Relaxed structures from a DFT study of Zn on Si's site in SiC (P63mc); 4H polytype, on the hexagonal site of Si

They can include metastable forms, forms that only their symmetry keeps from distorting, and reference structures, such as a clean host or a free molecule. Many lattices were held, and may come from another functional. Learned potentials proposed many of the starting structures, and made any amorphous part.

A supercell with the defect (80 C, 79 Si and 1 Zn atoms, net moment 2 μB), relaxed in HSE06:
160
Lattice="-6.1558 10.6622 0 7.6948 -2.6655 -10.0772 -12.3116 -5.3311 0" pbc="T T T"
Si -0.001 0.002 -10.074
Si -1.514 2.676 -10.067
Si -3.077 5.324 -10.073
C -6.16 -5.339 -8.189
C -3.081 -5.328 -8.189
C -7.685 -2.668 -8.188
C -4.628 -2.689 -8.19
C -1.538 -2.673 -8.19
C 1.543 -2.667 -8.186
C 4.614 -2.668 -8.188
C -3.099 -0.16 -8.235
C -9.232 0.002 -8.189
C -6.165 -0.005 -8.187
C 0.007 0.005 -8.184
C 3.083 -0.001 -8.187
C -10.78 2.675 -8.189
C -7.728 2.666 -8.189
C -4.772 2.722 -8.231
C -1.406 2.735 -8.227
C 1.576 2.667 -8.188
C -6.166 5.336 -8.19
C -3.071 5.324 -8.182
C 0.02 5.356 -8.187
Si -4.62 -6.218 -7.558
Si -6.16 -3.567 -7.558
Si -3.083 -3.555 -7.557
Si 0.008 -3.55 -7.551
Si -7.7 -0.893 -7.559
Si -4.639 -0.911 -7.555
Si 1.543 -0.888 -7.558
Si 4.615 -0.895 -7.559
Si -9.252 1.776 -7.558
Si -6.194 1.769 -7.553
Zn -3.025 1.816 -7.598
Si 0.023 1.798 -7.57
Si 3.092 1.776 -7.56
Si -7.704 4.439 -7.557
Si -1.509 4.442 -7.57
Si 1.544 4.443 -7.562
Si -3.075 7.101 -7.558
Si 0.002 7.115 -7.559
Si -1.524 -0.884 -7.547
Si -4.612 4.449 -7.547
C -7.698 -6.223 -5.662
C -9.231 -3.557 -5.662
C -6.159 -3.559 -5.662
C -3.081 -3.554 -5.662
C -10.773 -0.89 -5.664
C -7.699 -0.891 -5.663
C -4.627 -0.898 -5.66
C -1.539 -0.89 -5.659
C 1.538 -0.891 -5.662
C -12.315 1.779 -5.662
C -9.243 1.776 -5.662
C -6.172 1.774 -5.659
C 0.008 1.777 -5.666
C -10.776 4.443 -5.662
C -7.7 4.442 -5.662
C -4.621 4.442 -5.658
C -1.535 4.445 -5.666
C -6.157 7.108 -5.66
C -3.081 7.104 -5.662
C -3.092 1.771 -5.484
Si -6.159 -5.333 -5.039
Si -10.768 -2.665 -5.042
Si -7.695 -2.667 -5.04
Si -4.621 -2.672 -5.036
Si -1.54 -2.666 -5.038
Si -9.237 0 -5.042
Si -6.162 -0.003 -5.037
Si -3.086 -0.026 -5.029
Si 0.003 0.004 -5.04
Si 3.078 -0.001 -5.042
Si -10.778 2.667 -5.039
Si -7.706 2.666 -5.037
Si -4.646 2.672 -5.028
Si -1.516 2.677 -5.045
Si -9.237 5.332 -5.037
Si -6.16 5.331 -5.039
Si -3.074 5.328 -5.041
Si 0.001 5.333 -5.044
Si -4.616 7.996 -5.038
Si -1.542 7.995 -5.04
C -9.236 -5.331 -3.152
C -10.77 -2.664 -3.15
C -7.694 -2.664 -3.151
C -12.312 0.001 -3.152
C -9.232 0.001 -3.152
C 0 0.002 -3.15
C -13.853 2.665 -3.15
C -6.155 5.332 -3.152
C -3.077 5.331 -3.151
C -7.694 7.999 -3.152
C -4.618 -2.669 -3.146
C -6.157 0 -3.148
C -3.08 -0.01 -3.134
C -10.774 2.668 -3.149
C -7.699 2.668 -3.147
C -4.627 2.67 -3.133
C -1.537 2.666 -3.143
C -12.313 5.331 -3.148
C -9.233 5.334 -3.148
C -4.617 7.997 -3.15
Si -10.772 -4.44 -2.521
Si -7.698 -4.441 -2.527
Si -12.305 -1.773 -2.52
Si -9.232 -1.775 -2.521
Si -6.154 -1.777 -2.517
Si -3.077 -1.786 -2.511
Si -13.849 0.889 -2.521
Si -10.772 0.888 -2.528
Si -7.695 0.891 -2.519
Si -4.618 0.888 -2.516
Si -1.538 0.887 -2.52
Si -15.389 3.556 -2.52
Si -12.314 3.554 -2.523
Si -9.234 3.559 -2.515
Si -6.163 3.561 -2.512
Si -3.078 3.556 -2.519
Si -10.771 6.218 -2.513
Si -7.688 6.225 -2.523
Si -4.615 6.221 -2.52
Si -6.154 8.887 -2.52
C -10.775 -4.44 -0.625
C -12.312 -1.779 -0.625
C -9.233 -1.776 -0.625
C -6.153 -1.779 -0.621
C -13.848 0.889 -0.625
C -10.772 0.878 -0.635
C -7.692 0.889 -0.622
C -4.616 0.888 -0.621
C -1.54 0.887 -0.624
C -15.388 3.556 -0.624
C -12.314 3.552 -0.627
C -9.231 3.558 -0.62
C -6.155 3.556 -0.617
C -3.076 3.554 -0.623
C -13.861 6.224 -0.633
C -10.768 6.214 -0.617
C -7.676 6.228 -0.642
C -4.609 6.221 -0.626
C -9.232 8.88 -0.617
C -6.151 8.89 -0.625
Si -10.773 -2.665 -0.003
Si -7.695 -2.666 -0.005
Si -15.387 0 -0.001
Si -12.314 -0.003 -0.002
Si -9.232 0 -0.005
Si -6.155 -0.002 0
Si -3.079 -0.005 0
Si -0.002 0.001 -0.001
Si -13.853 2.664 -0.001
Si -10.774 2.664 -0.02
Si -4.617 2.665 0
Si -1.541 2.663 -0.002
Si -15.397 5.331 -0.002
Si -12.316 5.328 -0.016
Si -6.148 5.336 0
Si -7.687 7.997 0.001
Si -4.616 7.997 -0.002

A supercell with the defect (80 C, 79 Si and 1 Zn atoms), relaxed in HSE06:
160
Lattice="-6.1558 10.6622 0 7.6948 -2.6655 -10.0772 -12.3116 -5.3311 0" pbc="T T T"
Si 0 0 -10.076
Si -1.524 2.668 -10.067
Si 1.546 2.668 -10.075
Si -3.078 5.322 -10.072
Si 0.005 5.33 -10.075
C -6.159 -5.337 -8.188
C -3.082 -5.327 -8.188
C -7.685 -2.666 -8.188
C -4.626 -2.684 -8.19
C -1.539 -2.673 -8.192
C 1.543 -2.668 -8.187
C 4.613 -2.669 -8.187
C -3.092 -0.171 -8.249
C -9.234 0.003 -8.189
C -6.166 -0.001 -8.188
C 0.011 0.003 -8.184
C 3.083 -0.002 -8.187
C -10.783 2.673 -8.188
C -7.732 2.666 -8.188
C -4.758 2.705 -8.228
C -1.401 2.722 -8.21
C 1.577 2.665 -8.187
C -6.168 5.338 -8.191
C -3.074 5.32 -8.182
C 0.015 5.35 -8.186
Si -4.62 -6.218 -7.558
Si -6.16 -3.564 -7.558
Si -3.083 -3.554 -7.557
Si 0.007 -3.552 -7.553
Si -7.699 -0.89 -7.56
Si -4.643 -0.904 -7.557
Si 1.545 -0.89 -7.558
Si 4.616 -0.895 -7.558
Si -9.252 1.778 -7.56
Si -6.191 1.781 -7.563
Zn -3.066 1.832 -7.611
Si 0.03 1.792 -7.561
Si 3.093 1.776 -7.559
Si -7.704 4.44 -7.558
Si -4.621 4.436 -7.557
Si -1.515 4.44 -7.562
Si 1.544 4.442 -7.561
Si -3.077 7.099 -7.558
Si 0 7.114 -7.559
Si -1.518 -0.883 -7.549
C -7.697 -6.223 -5.662
C -9.229 -3.556 -5.662
C -6.158 -3.557 -5.662
C -3.08 -3.553 -5.661
C -10.773 -0.889 -5.663
C -7.698 -0.89 -5.664
C -4.624 -0.893 -5.662
C -1.536 -0.89 -5.66
C 1.539 -0.891 -5.663
C -12.314 1.779 -5.662
C -9.242 1.777 -5.662
C -6.17 1.776 -5.662
C 0.012 1.778 -5.661
C -10.775 4.444 -5.662
C -7.7 4.443 -5.662
C -4.622 4.445 -5.662
C -1.534 4.446 -5.662
C -6.156 7.109 -5.661
C -3.08 7.105 -5.662
C -3.072 1.781 -5.466
Si -6.158 -5.332 -5.038
Si -10.765 -2.664 -5.039
Si -7.694 -2.665 -5.04
Si -4.62 -2.67 -5.036
Si -1.539 -2.667 -5.038
Si -9.235 0.001 -5.043
Si -6.162 0.001 -5.039
Si -3.079 -0.027 -5.032
Si 0.006 0.004 -5.038
Si 3.079 -0.001 -5.041
Si -10.777 2.668 -5.039
Si -7.704 2.667 -5.039
Si -4.646 2.677 -5.033
Si -1.509 2.68 -5.032
Si -9.237 5.332 -5.038
Si -6.16 5.332 -5.04
Si -3.076 5.329 -5.041
Si 0.002 5.334 -5.043
Si -4.615 7.996 -5.038
Si -1.541 7.995 -5.04
C -9.236 -5.332 -3.153
C -7.693 -2.663 -3.152
C -12.311 0.001 -3.153
C -9.231 0 -3.153
C -13.853 2.665 -3.151
C -6.155 5.332 -3.151
C -3.077 5.33 -3.151
C -7.694 7.998 -3.151
C -10.769 -2.664 -3.149
C -4.618 -2.669 -3.146
C -6.156 -0.001 -3.148
C -3.079 -0.007 -3.136
C 0 0.001 -3.15
C -10.774 2.668 -3.149
C -7.698 2.667 -3.148
C -4.623 2.668 -3.135
C -1.53 2.669 -3.134
C -12.314 5.331 -3.149
C -9.234 5.333 -3.148
C -4.617 7.997 -3.15
Si -10.772 -4.44 -2.52
Si -7.699 -4.44 -2.526
Si -12.302 -1.772 -2.515
Si -9.231 -1.776 -2.521
Si -6.155 -1.778 -2.517
Si -3.078 -1.787 -2.512
Si -13.849 0.889 -2.521
Si -10.772 0.887 -2.531
Si -7.694 0.89 -2.52
Si -4.619 0.888 -2.517
Si -1.536 0.888 -2.518
Si -15.389 3.555 -2.52
Si -12.315 3.555 -2.522
Si -9.234 3.557 -2.518
Si -6.163 3.56 -2.514
Si -3.076 3.556 -2.519
Si -10.773 6.216 -2.511
Si -7.691 6.222 -2.521
Si -4.615 6.22 -2.52
Si -6.154 8.886 -2.519
C -10.777 -4.44 -0.625
C -12.31 -1.778 -0.621
C -9.233 -1.776 -0.626
C -6.154 -1.78 -0.621
C -13.848 0.889 -0.625
C -10.772 0.875 -0.64
C -7.692 0.888 -0.623
C -4.616 0.887 -0.621
C -1.541 0.887 -0.622
C -15.389 3.556 -0.624
C -12.316 3.553 -0.627
C -9.231 3.554 -0.622
C -6.154 3.555 -0.618
C -3.077 3.554 -0.622
C -13.863 6.225 -0.639
C -10.772 6.212 -0.614
C -7.681 6.224 -0.634
C -4.61 6.221 -0.625
C -9.233 8.881 -0.617
C -6.153 8.888 -0.625
Si -10.773 -2.665 -0.001
Si -7.697 -2.668 -0.005
Si -15.387 0 -0.001
Si -12.313 -0.002 -0.003
Si -9.233 0 -0.007
Si -6.155 -0.004 -0.001
Si -3.08 -0.004 0.001
Si -0.003 0.001 -0.001
Si -13.853 2.665 -0.002
Si -10.776 2.66 -0.028
Si -4.617 2.664 0
Si -1.54 2.663 -0.001
Si -15.397 5.333 -0.001
Si -12.327 5.331 -0.003
Si -4.616 7.997 -0.002
